Relaxed structures: I-42d ZnSnP2(110) on Pm-3m SrTiO3(100)

2 cells of ZnSnP2(110) on 6 of SrTiO3(100), with [1-10] along [010]; the film is strained by +3.7% and −2.0% in the plane and −1.0% along its normal. The learned potential PET-MAD placed the film on the substrate, for up to three pairs of terminations. DFT then relaxed up to 6 Å on each side of the interface, with the rest of the substrate held and the rest of the film rigid, and the same atoms of each slab alone.

The interface (90 O, 48 P, 24 Sn, 30 Sr, 30 Ti and 24 Zn atoms), relaxed in r2SCAN+rVV10:
246
Lattice="7.804 0 0 0 11.7059 0 0 0 56" pbc="T T F"
O 1.989 0.034 6.869
O 5.891 0.034 6.869
O 0.046 1.979 6.875
O 3.948 1.979 6.875
O 1.989 3.936 6.869
O 5.891 3.936 6.869
O 0.046 5.881 6.875
O 3.948 5.881 6.875
O 1.989 7.838 6.869
O 5.891 7.838 6.869
O 0.046 9.783 6.875
O 3.948 9.783 6.875
Ti 1.89 1.905 6.963
Ti 5.792 1.905 6.963
Ti 1.89 5.807 6.963
Ti 5.792 5.807 6.963
Ti 1.89 9.709 6.963
Ti 5.792 9.709 6.963
Sr 3.867 3.886 8.703
Sr 7.769 3.886 8.703
Sr 3.867 7.788 8.703
Sr 7.769 7.788 8.703
Sr 3.867 11.69 8.703
Sr 7.769 11.69 8.703
O 1.97 1.957 8.803
O 5.872 1.957 8.803
O 1.97 5.859 8.803
O 5.872 5.859 8.803
O 1.97 9.761 8.803
O 5.872 9.761 8.803
O 1.979 0.001 10.755
O 5.881 0.001 10.755
Ti 1.908 1.948 10.771
Ti 5.81 1.948 10.771
O 0.022 1.952 10.754
O 3.924 1.952 10.754
O 1.979 3.902 10.755
O 5.881 3.902 10.755
Ti 1.908 5.85 10.771
Ti 5.81 5.85 10.771
O 0.022 5.854 10.754
O 3.924 5.854 10.754
O 1.979 7.804 10.755
O 5.881 7.804 10.755
O 0.022 9.755 10.754
Ti 1.908 9.752 10.771
O 3.924 9.755 10.754
Ti 5.81 9.752 10.771
Sr 0 0 12.693
Sr 3.902 0 12.693
O 1.951 1.951 12.693
O 5.853 1.951 12.693
Sr 0 3.902 12.693
Sr 3.902 3.902 12.693
O 1.951 5.853 12.693
O 5.853 5.853 12.693
Sr 0 7.804 12.693
Sr 3.902 7.804 12.693
O 1.951 9.755 12.693
O 5.853 9.755 12.693
O 1.951 0 14.644
O 5.853 0 14.644
O 0 1.951 14.644
Ti 1.951 1.951 14.644
O 3.902 1.951 14.644
Ti 5.853 1.951 14.644
O 1.951 3.902 14.644
O 5.853 3.902 14.644
O 0 5.853 14.644
Ti 1.951 5.853 14.644
O 3.902 5.853 14.644
Ti 5.853 5.853 14.644
O 1.951 7.804 14.644
O 5.853 7.804 14.644
O 0 9.755 14.644
Ti 1.951 9.755 14.644
O 3.902 9.755 14.644
Ti 5.853 9.755 14.644
Sr 0 0 16.595
Sr 3.902 0 16.595
O 1.951 1.951 16.595
O 5.853 1.951 16.595
Sr 0 3.902 16.595
Sr 3.902 3.902 16.595
O 1.951 5.853 16.595
O 5.853 5.853 16.595
Sr 0 7.804 16.595
Sr 3.902 7.804 16.595
O 1.951 9.755 16.595
O 5.853 9.755 16.595
O 1.951 0 18.546
O 5.853 0 18.546
O 0 1.951 18.546
Ti 1.951 1.951 18.546
O 3.902 1.951 18.546
Ti 5.853 1.951 18.546
O 1.951 3.902 18.546
O 5.853 3.902 18.546
O 0 5.853 18.546
Ti 1.951 5.853 18.546
O 3.902 5.853 18.546
Ti 5.853 5.853 18.546
O 1.951 7.804 18.546
O 5.853 7.804 18.546
O 0 9.755 18.546
Ti 1.951 9.755 18.546
O 3.902 9.755 18.546
Ti 5.853 9.755 18.546
O 1.954 1.96 20.513
O 5.846 1.983 20.542
Sr 0.062 3.946 20.465
Sr 3.841 3.947 20.466
O 5.851 5.749 20.489
O 1.953 5.816 20.477
Sr 0.005 7.819 20.456
Sr 3.898 7.817 20.455
O 1.946 9.775 20.46
O 5.861 9.828 20.47
Sr 0.061 11.66 20.472
Sr 3.843 11.66 20.469
Ti 5.854 1.947 22.337
O 5.855 7.801 22.317
O 1.951 0.004 22.428
O 0 5.841 22.416
O 3.902 5.849 22.426
O 1.951 7.807 22.371
O 0 9.764 22.428
O 3.906 9.764 22.398
O 1.952 3.89 22.505
Ti 1.95 5.902 22.488
Ti 5.853 5.889 22.507
Ti 1.956 9.774 22.505
Ti 5.855 9.761 22.484
O 5.855 0.043 22.579
Ti 1.952 1.925 22.622
O 3.953 1.942 22.64
O 7.751 1.949 22.619
O 5.849 3.839 22.696
Sr 0.066 4.027 24.239
Sr 3.921 7.834 24.218
Sr 7.786 7.839 24.231
Sr 3.828 4.022 24.252
O 5.832 9.636 24.328
O 1.978 9.713 24.346
O 1.946 5.942 24.374
O 5.862 6.018 24.365
Sr 3.94 11.614 24.38
Sr 7.787 11.617 24.386
O 1.933 1.854 24.459
O 5.883 1.282 25.373
P 3.982 9.342 27.149
P 7.706 9.38 27.108
Sn 5.832 2.071 27.193
P 0.129 3.456 27.215
P 3.881 3.571 27.229
Zn 2.073 2.258 27.616
Sn 1.884 8.144 27.748
Zn 5.894 8.125 27.756
P 1.867 0.446 29.104
P 6.011 0.485 29.217
Zn 3.931 4.779 29.199
Sn 7.795 4.865 29.242
P 5.739 6.314 29.179
Zn 0.003 10.667 29.169
Sn 3.965 10.766 29.254
P 2.08 6.281 29.366
P 4.016 3.376 31.118
P 0.112 9.256 31.104
Sn 1.952 1.921 31.193
Zn 5.882 1.891 31.158
Zn 1.976 7.794 31.234
Sn 5.867 7.79 31.229
P 7.713 3.397 31.305
P 3.829 9.268 31.297
P 5.783 0.466 33.085
P 1.881 6.319 33.085
Zn 0.019 4.849 33.173
Sn 3.921 4.845 33.175
Sn 0.02 10.698 33.175
Zn 3.921 10.702 33.173
P 2.06 0.465 33.264
P 5.962 6.318 33.264
Zn 1.969 1.922 35.146
Sn 5.872 1.92 35.146
P 0.108 3.393 35.056
Sn 1.97 7.773 35.146
Zn 5.871 7.775 35.146
P 4.01 9.246 35.056
P 3.831 3.392 35.236
P 7.733 9.245 35.236
P 1.881 0.466 37.027
P 5.783 6.319 37.027
Sn 0.02 4.845 37.117
Zn 3.921 4.849 37.116
Zn 0.019 10.702 37.116
Sn 3.921 10.698 37.117
P 5.962 0.465 37.206
P 2.06 6.318 37.206
P 4.01 3.393 38.998
P 0.108 9.246 38.998
Sn 1.97 1.92 39.089
Zn 5.871 1.922 39.089
Zn 1.969 7.775 39.089
Sn 5.872 7.773 39.089
P 7.733 3.392 39.179
P 3.831 9.245 39.179
P 5.783 0.466 40.97
P 1.881 6.319 40.97
P 2.06 0.465 41.149
Zn 0.019 4.849 41.059
Sn 3.921 4.845 41.06
P 5.962 6.318 41.149
Sn 0.02 10.698 41.06
Zn 3.921 10.702 41.059
P 0.108 3.393 42.941
P 4.01 9.246 42.941
Zn 1.969 1.922 43.031
Sn 5.872 1.92 43.031
Sn 1.97 7.773 43.031
Zn 5.871 7.775 43.031
P 3.831 3.392 43.121
P 7.733 9.245 43.121
P 1.887 0.485 44.906
P 5.788 6.338 44.906
Sn 0.014 4.847 44.994
Zn 3.929 4.86 44.981
Zn 0.027 10.713 44.981
Sn 3.916 10.7 44.994
P 5.957 0.48 45.112
P 2.055 6.333 45.112
P 4.054 3.365 46.871
P 0.152 9.218 46.871
Sn 1.988 1.949 46.989
Sn 5.89 7.802 46.989
Zn 5.884 1.853 47.107
P 7.722 3.377 47.055
Zn 1.982 7.706 47.107
P 3.82 9.23 47.055
Zn 0.084 5.211 48.494
Sn 3.853 5.225 48.513
Zn 3.986 11.064 48.494
Sn 7.755 11.078 48.513
P 2.043 0.562 49.099
P 5.945 6.415 49.099
P 5.801 0.609 49.157
P 1.899 6.462 49.157

The strained slab of I-42d ZnSnP2(110) alone (48 P, 24 Sn and 24 Zn atoms), relaxed in r2SCAN+rVV10:
96
Lattice="7.804 0 0 0 11.7059 0 0 0 35.84" pbc="T T F"
P 0.102 3.502 6.924
P 3.828 3.558 6.862
P 4.004 9.355 6.924
P 7.73 9.411 6.862
Sn 5.796 2.335 7.524
Sn 1.894 8.188 7.524
Zn 2.027 2.308 7.551
Zn 5.929 8.161 7.551
Zn 3.944 4.781 8.928
Zn 0.042 10.635 8.929
P 1.861 0.467 8.966
Sn 0.031 4.889 9.025
P 5.763 6.32 8.966
Sn 3.933 10.742 9.026
P 6.016 0.443 9.137
P 2.114 6.295 9.137
P 4.011 3.406 10.913
P 0.109 9.258 10.913
Sn 1.959 1.936 11.032
Zn 5.885 1.939 11.037
Zn 1.983 7.792 11.037
Sn 5.861 7.788 11.032
P 7.731 3.425 11.107
P 3.829 9.278 11.107
P 5.782 0.475 12.902
P 1.88 6.328 12.902
Zn 0.018 4.857 12.99
Sn 3.921 4.854 12.992
Sn 0.019 10.707 12.992
Zn 3.921 10.71 12.99
P 2.059 0.474 13.081
P 5.961 6.327 13.081
P 0.107 3.401 14.873
P 4.009 9.254 14.873
Zn 1.969 1.931 14.963
Sn 5.871 1.929 14.963
Sn 1.969 7.782 14.963
Zn 5.871 7.784 14.963
P 3.83 3.401 15.053
P 7.732 9.254 15.053
P 1.88 0.475 16.845
P 5.782 6.328 16.845
Sn 0.019 4.854 16.935
Zn 3.921 4.857 16.933
Zn 0.018 10.71 16.933
Sn 3.921 10.707 16.935
P 5.961 0.474 17.024
P 2.059 6.327 17.024
P 4.009 3.401 18.815
P 0.107 9.254 18.815
Sn 1.969 1.929 18.906
Zn 5.871 1.931 18.906
Zn 1.969 7.784 18.906
Sn 5.871 7.782 18.906
P 7.732 3.401 18.996
P 3.83 9.254 18.996
P 5.782 0.475 20.787
P 1.88 6.328 20.787
Zn 0.018 4.857 20.876
Sn 3.921 4.854 20.877
Sn 0.019 10.707 20.877
Zn 3.921 10.71 20.876
P 2.059 0.474 20.966
P 5.961 6.327 20.966
Zn 1.969 1.931 22.849
Sn 5.871 1.929 22.848
P 0.107 3.401 22.758
Sn 1.969 7.782 22.848
Zn 5.871 7.784 22.849
P 4.009 9.254 22.758
P 3.83 3.401 22.939
P 7.732 9.254 22.939
P 1.886 0.494 24.723
P 5.788 6.347 24.723
Sn 0.013 4.856 24.811
Zn 3.929 4.869 24.799
Zn 0.027 10.722 24.799
Sn 3.915 10.709 24.811
P 5.957 0.488 24.929
P 2.055 6.341 24.929
P 4.053 3.374 26.688
P 0.151 9.227 26.688
Sn 1.987 1.958 26.806
Sn 5.889 7.811 26.806
Zn 5.883 1.862 26.924
P 7.722 3.385 26.872
Zn 1.981 7.715 26.924
P 3.82 9.238 26.872
Zn 0.083 5.22 28.311
Sn 3.852 5.234 28.33
Zn 3.985 11.072 28.311
Sn 7.754 11.087 28.33
P 2.042 0.571 28.916
P 5.944 6.424 28.916
P 5.8 0.618 28.974
P 1.898 6.471 28.974

The interface (90 O, 48 P, 24 Sn, 30 Sr, 30 Ti and 24 Zn atoms), relaxed in r2SCAN+rVV10:
246
Lattice="7.804 0 0 0 11.7059 0 0 0 56" pbc="T T F"
O 1.948 1.948 7.076
O 5.85 1.948 7.076
O 1.948 5.85 7.076
O 5.85 5.85 7.076
O 1.948 9.752 7.076
O 5.85 9.752 7.076
Sr 0.004 0.002 7.285
Sr 3.906 0.002 7.285
Sr 0.004 3.904 7.285
Sr 3.906 3.904 7.285
Sr 0.004 7.806 7.285
Sr 3.906 7.806 7.285
O 3.901 1.949 9.022
O 7.803 1.949 9.022
Ti 1.952 1.952 8.977
Ti 5.854 1.952 8.977
O 1.95 3.9 9.021
O 5.852 3.9 9.021
Ti 1.952 5.854 8.977
O 3.901 5.851 9.022
Ti 5.854 5.854 8.977
O 7.803 5.851 9.022
O 1.95 7.802 9.021
O 5.852 7.802 9.021
Ti 1.952 9.756 8.977
O 3.901 9.753 9.022
Ti 5.854 9.756 8.977
O 7.803 9.753 9.022
O 1.95 11.704 9.021
O 5.852 11.704 9.021
Sr 0.002 0.001 11.03
Sr 3.904 0.001 11.03
O 1.95 1.949 10.988
O 5.852 1.949 10.988
Sr 0.002 3.903 11.03
Sr 3.904 3.903 11.03
O 1.95 5.851 10.988
O 5.852 5.851 10.988
Sr 0.002 7.805 11.03
Sr 3.904 7.805 11.03
O 1.95 9.753 10.988
O 5.852 9.753 10.988
O 1.951 0 12.923
O 5.853 0 12.923
O 0 1.951 12.923
Ti 1.951 1.951 12.923
O 3.902 1.951 12.923
Ti 5.853 1.951 12.923
O 1.951 3.902 12.923
O 5.853 3.902 12.923
O 0 5.853 12.923
Ti 1.951 5.853 12.923
O 3.902 5.853 12.923
Ti 5.853 5.853 12.923
O 1.951 7.804 12.923
O 5.853 7.804 12.923
O 0 9.755 12.923
Ti 1.951 9.755 12.923
O 3.902 9.755 12.923
Ti 5.853 9.755 12.923
Sr 0 0 14.874
Sr 3.902 0 14.874
O 1.951 1.951 14.874
O 5.853 1.951 14.874
Sr 0 3.902 14.874
Sr 3.902 3.902 14.874
O 1.951 5.853 14.874
O 5.853 5.853 14.874
Sr 0 7.804 14.874
Sr 3.902 7.804 14.874
O 1.951 9.755 14.874
O 5.853 9.755 14.874
O 1.951 0 16.825
O 5.853 0 16.825
O 0 1.951 16.825
Ti 1.951 1.951 16.825
O 3.902 1.951 16.825
Ti 5.853 1.951 16.825
O 1.951 3.902 16.825
O 5.853 3.902 16.825
O 0 5.853 16.825
Ti 1.951 5.853 16.825
O 3.902 5.853 16.825
Ti 5.853 5.853 16.825
O 1.951 7.804 16.825
O 5.853 7.804 16.825
O 0 9.755 16.825
Ti 1.951 9.755 16.825
O 3.902 9.755 16.825
Ti 5.853 9.755 16.825
Sr 0 0 18.776
Sr 3.902 0 18.776
O 1.951 1.951 18.776
O 5.853 1.951 18.776
Sr 0 3.902 18.776
Sr 3.902 3.902 18.776
O 1.951 5.853 18.776
O 5.853 5.853 18.776
Sr 0 7.804 18.776
Sr 3.902 7.804 18.776
O 1.951 9.755 18.776
O 5.853 9.755 18.776
O 3.906 5.845 20.615
O 1.98 0.004 20.669
O 5.843 0.001 20.676
O 0.006 1.948 20.651
Ti 1.914 1.949 20.71
Ti 5.854 1.944 20.732
O 1.952 3.883 20.721
O 5.862 3.892 20.728
Ti 1.955 5.885 20.691
Ti 5.827 5.882 20.686
O 1.94 7.785 20.744
O 5.877 7.79 20.733
O 3.912 9.729 20.712
O 0.006 9.761 20.715
Ti 1.93 9.807 20.744
Ti 5.836 9.802 20.73
O 3.908 1.953 20.818
O 0.005 5.833 20.831
Sr 3.897 3.856 22.604
Sr 7.788 3.888 22.647
O 1.787 1.867 22.696
O 6.028 1.881 22.69
O 2.188 5.772 22.66
O 5.622 5.811 22.664
Sr 3.894 7.928 22.671
Sr 7.785 7.955 22.703
O 1.972 9.833 22.661
O 5.863 9.818 22.669
Sr 7.775 0.009 22.846
Sr 3.864 11.7 22.778
O 1.955 7.718 24.31
O 3.902 1.97 24.419
O 1.94 3.896 24.426
O 5.839 3.907 24.397
Ti 1.913 5.938 24.448
O 5.856 7.715 24.374
O 0 5.841 24.538
Ti 5.889 5.914 24.455
Ti 1.967 2.09 24.583
Ti 5.737 2.081 24.611
O 3.932 9.675 24.57
O 0.032 9.766 24.563
Ti 5.755 9.855 24.628
Ti 1.878 9.854 24.657
O 2.029 11.662 24.737
O 5.799 11.678 24.717
O 0.032 1.755 24.947
O 3.893 5.974 25.254
P 5.972 8.526 26.944
Sn 3.878 7.13 26.992
P 1.902 8.612 27.001
Sn 7.781 1.272 27.095
P 2.175 2.389 27.177
P 5.701 2.529 27.152
Zn 0.088 7.279 27.372
Zn 4.023 1.115 27.653
P 7.714 5.471 28.859
Zn 5.833 4.017 28.97
Sn 2.005 4.064 29.013
P 4.032 5.543 28.999
Zn 1.905 9.73 29.043
P 0.124 11.267 29.025
Sn 5.897 9.809 29.098
P 3.787 11.13 29.111
Zn 0.021 1.045 30.926
P 5.968 2.55 30.872
P 2.053 8.332 30.927
Sn 3.91 1.084 31.022
Sn 0.011 6.877 30.994
Zn 3.926 6.885 30.968
P 1.86 2.563 31.065
P 5.786 8.336 31.125
P 3.834 5.446 32.869
P 7.736 11.299 32.869
Zn 1.973 3.976 32.958
Sn 5.875 3.972 32.959
P 0.112 5.446 33.048
Sn 1.973 9.825 32.959
Zn 5.875 9.829 32.958
P 4.013 11.299 33.048
P 2.061 2.52 34.84
P 5.963 8.373 34.84
Sn 0.021 1.047 34.93
Zn 3.923 1.049 34.93
Zn 0.021 6.902 34.93
Sn 3.923 6.9 34.93
P 5.785 2.52 35.02
P 1.883 8.373 35.02
P 7.736 5.446 36.812
P 3.834 11.299 36.812
Sn 1.973 3.972 36.902
Zn 5.875 3.976 36.9
Zn 1.973 9.829 36.9
Sn 5.875 9.825 36.902
P 4.013 5.446 36.991
P 0.112 11.299 36.991
P 5.963 2.52 38.782
P 2.061 8.373 38.782
Zn 0.021 1.049 38.873
Sn 3.923 1.047 38.873
Sn 0.021 6.9 38.873
Zn 3.923 6.902 38.873
P 1.883 2.52 38.963
P 5.785 8.373 38.963
Zn 1.973 3.976 40.843
Sn 5.875 3.972 40.844
P 3.834 5.446 40.754
Sn 1.973 9.825 40.844
Zn 5.875 9.829 40.843
P 7.736 11.299 40.754
P 0.112 5.446 40.933
P 4.013 11.299 40.933
P 2.061 2.52 42.725
P 5.963 8.373 42.725
Sn 0.021 1.047 42.815
Zn 3.923 1.049 42.815
Zn 0.021 6.902 42.815
Sn 3.923 6.9 42.815
P 5.785 2.52 42.906
P 1.883 8.373 42.906
P 7.742 5.466 44.69
P 3.84 11.319 44.69
Sn 1.968 3.975 44.778
Zn 5.883 3.988 44.766
Zn 1.981 9.841 44.766
Sn 5.87 9.828 44.778
P 4.009 5.46 44.896
P 0.107 11.313 44.896
P 6.007 2.493 46.655
P 2.106 8.345 46.655
Sn 3.941 1.076 46.773
P 1.872 2.504 46.839
Sn 0.039 6.929 46.773
P 5.774 8.357 46.839
Zn 0.033 0.981 46.891
Zn 3.935 6.833 46.891
Zn 2.037 4.338 48.279
Sn 5.806 4.352 48.297
Sn 1.904 10.205 48.297
Zn 5.939 10.191 48.279
P 0.094 5.543 48.883
P 3.852 5.589 48.941
P 3.996 11.396 48.883
P 7.754 11.442 48.941
